Relaxed structures from a DFT study of N on C's site next to interstitial O in SiC (P63mc); 4H polytype, on the quasi-cubic site of C

They can include metastable forms, forms that only their symmetry keeps from distorting, and reference structures, such as a clean host or a free molecule. Many lattices were held, and may come from another functional. Learned potentials proposed many of the starting structures, and made any amorphous part.

A supercell with the defect (79 C, 1 N, 1 O and 80 Si atoms, net moment 1 μB), relaxed in HSE06:
161
Lattice="-6.1558 10.6622 0 7.6948 -2.6655 -10.0772 -12.3116 -5.3311 0" pbc="T T T"
Si 0.004 0.007 -10.074
Si 1.538 2.66 -10.071
Si -4.672 2.651 -9.993
Si -1.518 2.656 -9.951
Si -3.091 5.388 -9.99
C -6.155 -5.331 -8.198
C -3.074 -5.332 -8.2
C -7.695 -2.662 -8.199
C -4.613 -2.659 -8.199
C -1.532 -2.659 -8.199
C 1.542 -2.664 -8.184
C 4.615 -2.669 -8.19
C -9.236 -0.002 -8.188
C -6.16 0.005 -8.194
C -3.071 0.011 -8.193
C 0.005 0.001 -8.181
C 3.077 0.001 -8.193
C -10.775 2.658 -8.2
C -7.697 2.66 -8.194
C 1.543 2.663 -8.179
C -6.15 5.333 -8.191
C -0.003 5.324 -8.184
C -1.498 2.645 -8.088
C -4.635 2.659 -8.124
C -3.078 5.351 -8.121
Si -4.617 -6.228 -7.583
Si 0.001 -3.552 -7.56
Si -6.158 -3.549 -7.577
Si -3.07 -3.549 -7.583
Si -7.695 -0.889 -7.561
Si -4.616 -0.877 -7.572
Si -1.537 -0.886 -7.558
Si 1.54 -0.89 -7.555
Si 4.612 -0.891 -7.572
Si -9.237 1.775 -7.563
Si 3.083 1.777 -7.558
Si -7.686 4.436 -7.578
Si 1.539 4.439 -7.553
Si -0.002 7.106 -7.56
Si -6.169 1.77 -7.532
Si -3.073 1.774 -7.526
Si 0.025 1.763 -7.51
Si -4.622 4.447 -7.53
Si -1.533 4.441 -7.523
Si -3.078 7.122 -7.527
C -7.706 -6.223 -5.689
C -9.233 -3.554 -5.663
C -6.167 -3.546 -5.693
C -3.064 -3.549 -5.692
C -10.774 -0.89 -5.657
C -7.697 -0.888 -5.664
C -4.62 -0.873 -5.689
C -1.541 -0.889 -5.66
C 1.536 -0.89 -5.659
C -12.313 1.779 -5.662
C -9.236 1.777 -5.665
C -10.771 4.428 -5.692
C -7.682 4.434 -5.693
C -6.155 7.107 -5.663
C -6.164 1.773 -5.646
C -3.078 1.775 -5.638
C 0.013 1.767 -5.627
C -4.617 4.443 -5.642
C -1.536 4.446 -5.635
C -3.078 7.116 -5.641
Si -6.162 -5.33 -5.089
Si -4.619 -2.657 -5.089
Si -10.772 2.668 -5.051
Si -9.226 5.328 -5.138
Si -10.765 -2.666 -5.027
Si -7.694 -2.664 -5.045
Si -1.539 -2.667 -5.049
Si -12.308 0.005 -5.03
Si -9.232 0.001 -5.04
Si -6.157 -0.002 -5.037
Si -3.082 -0.004 -5.035
Si 0.001 -0.008 -5.026
Si 3.079 0 -5.044
Si -13.848 2.675 -5.036
Si -7.696 2.665 -5.044
Si -4.62 2.663 -5.028
Si -1.533 2.663 -5.025
Si -6.156 5.33 -5.044
Si -3.076 5.336 -5.025
Si -4.618 7.999 -5.033
N -9.092 5.247 -3.331
C -9.24 -5.33 -3.152
C -4.629 -2.605 -3.215
C -10.758 2.707 -3.152
C -7.694 2.675 -3.152
C -12.368 5.312 -3.213
C -6.16 5.326 -3.151
C -7.723 7.961 -3.151
C -10.771 -2.665 -3.141
C -7.695 -2.663 -3.149
C -12.303 0.015 -3.143
C -9.235 0.007 -3.149
C -6.16 0.002 -3.148
C -3.078 -0.007 -3.146
C -0.011 -0.017 -3.141
C -13.848 2.67 -3.148
C -4.615 2.662 -3.142
C -1.535 2.667 -3.139
C -3.079 5.333 -3.139
Si -10.759 6.214 -3.06
C -4.625 7.994 -3.145
Si -10.778 -4.448 -2.522
Si -7.694 -4.443 -2.524
Si -12.306 -1.769 -2.517
Si -9.231 -1.773 -2.519
Si -6.152 -1.776 -2.521
Si -3.1 -1.784 -2.522
Si -13.849 0.896 -2.519
Si -10.762 0.909 -2.518
Si -7.693 0.894 -2.523
Si -4.618 0.882 -2.518
Si -1.542 0.885 -2.519
Si -15.392 3.558 -2.522
Si -12.317 3.579 -2.523
Si -9.209 3.568 -2.525
Si -6.15 3.551 -2.517
Si -3.075 3.554 -2.516
Si -7.693 6.191 -2.523
Si -4.618 6.22 -2.517
Si -6.169 8.867 -2.515
O -10.276 5.943 -1.536
C -10.78 -4.445 -0.627
C -12.309 -1.771 -0.625
C -9.231 -1.771 -0.625
C -6.155 -1.767 -0.62
C -13.85 0.895 -0.625
C -10.768 0.905 -0.626
C -7.693 0.901 -0.626
C -4.616 0.889 -0.622
C -1.543 0.886 -0.624
C -15.396 3.553 -0.628
C -12.311 3.573 -0.622
C -9.223 3.585 -0.625
C -6.152 3.554 -0.623
C -3.076 3.556 -0.623
C -13.858 6.219 -0.621
C -7.711 6.199 -0.62
C -4.622 6.218 -0.623
C -9.247 8.874 -0.622
C -6.167 8.875 -0.623
C -10.792 6.236 -0.258
Si -10.772 -2.665 -0.011
Si -7.692 -2.663 -0.004
Si -12.309 0.007 -0.009
Si -9.23 0.008 -0.008
Si -6.159 0.008 -0.001
Si -3.082 -0.004 -0.003
Si -0.007 -0.008 -0.009
Si -13.855 2.671 -0.006
Si -10.769 2.684 -0.006
Si -4.615 2.665 -0.003
Si -1.538 2.665 -0.008
Si -15.4 5.328 -0.007
Si -3.08 5.333 -0.007
Si -7.708 7.985 -0.001
Si -4.623 7.993 -0.002
